Relaxed point defects in Cs8SnSi15Fe8O48 (P1)

Each is one defect in a periodic cell, named by the atoms that it adds and removes. Nearby atoms may have rearranged, and its site needn't be the most stable one. Unless it was free, the lattice is the bulk crystal's, which may come from another functional.

One O vacancy (Cs8Fe8O47Si15Sn), relaxed in r2SCAN+U:
79
Lattice="3.5712 -11.5027 0.0007 -12.055 -0.0004 0.0003 16.2766 5.7425 -9.7298" pbc="T T T"
Si 13.959 -0.987 -9.645
Si 10.642 1.49 -9.579
Fe 11.651 4.496 -9.376
O 14.967 -2.205 -9.281
Cs 7.753 -1.744 -9.171
O 13.435 4.989 -9.131
O 11.613 2.661 -9.026
O 5.779 4.769 -9.005
Si 17.968 -5.247 -8.914
O 10.601 0.251 -8.494
O 14.079 -6.03 -8.265
O 13.173 -0.465 -8.291
O 5.207 -3.967 -8.25
O 4.977 0.503 -8.107
O 7.124 -5.74 -7.931
Fe 3.734 -2.918 -7.785
Si 8.737 -5.918 -7.725
O 9.464 -4.483 -7.683
O 11.232 -2.174 -7.685
Si 11.687 -0.628 -7.627
Cs 2.272 2.527 -7.344
Cs 7.942 2.855 -7.043
Si 14.169 -5.455 -6.763
O 2.579 -3.915 -6.703
Si 5.13 -0.208 -6.681
O 4.395 -1.636 -6.585
Fe 10.133 -3.164 -6.542
O 8.986 -6.815 -6.426
O 6.733 -0.364 -6.395
O 12.675 -5.622 -6.116
O 8.676 -2.103 -6.074
O -0.272 -0.063 -6.114
O 3.174 -6.33 -5.86
O 4.486 0.763 -5.531
Si 7.927 -0.861 -5.389
O -1.398 2.755 -5.402
Cs 5.773 -4.343 -5.053
O 8.86 0.42 -5.12
O -1.014 -3.809 -5.036
Fe -1.401 0.924 -5.001
Si 3.06 -7.556 -4.784
Si -0.135 -5.133 -4.742
Fe 9.289 -6.922 -4.591
O 4.58 -8.016 -4.452
Cs 1.96 -1.697 -4.503
O 9.343 -8.772 -4.236
O -1.013 -6.36 -4.189
Si 4.809 1.46 -4.088
O 7.266 -1.421 -4.005
O 8 -5.984 -3.68
O 1.023 -4.711 -3.653
O 2.341 -7.003 -3.417
O 3.383 1.81 -3.422
O -0.927 0.806 -3.216
O 5.546 0.388 -3.11
Fe 5.469 -8.715 -2.999
O 5.099 -2.232 -2.81
Si -5.846 -1.071 -2.804
Si 2.111 -5.529 -2.729
O 3.511 -4.73 -2.701
Cs -0.175 -8.891 -2.39
Cs -2.514 -3.173 -2.271
Sn -4.956 -6.641 -2.043
Si -0.184 0.742 -1.804
O 4.542 -9.622 -1.677
Fe 4.057 -3.266 -1.651
O 0.415 -0.765 -1.644
O -5.045 -0.933 -1.424
O 1.514 -5.785 -1.253
O -5.06 -4.799 -1.269
O 2.559 -2.225 -1.33
O -3.383 -7.317 -0.99
O 2.323 -10.467 -0.602
Si 1.182 -1.802 -0.634
O -1.478 -5.459 -0.472
O 0.2 -3.045 -0.343
Cs -4.432 -10.289 -0.095
Fe 0.28 -4.911 -0.146
O -7.165 -3.741 -0.041
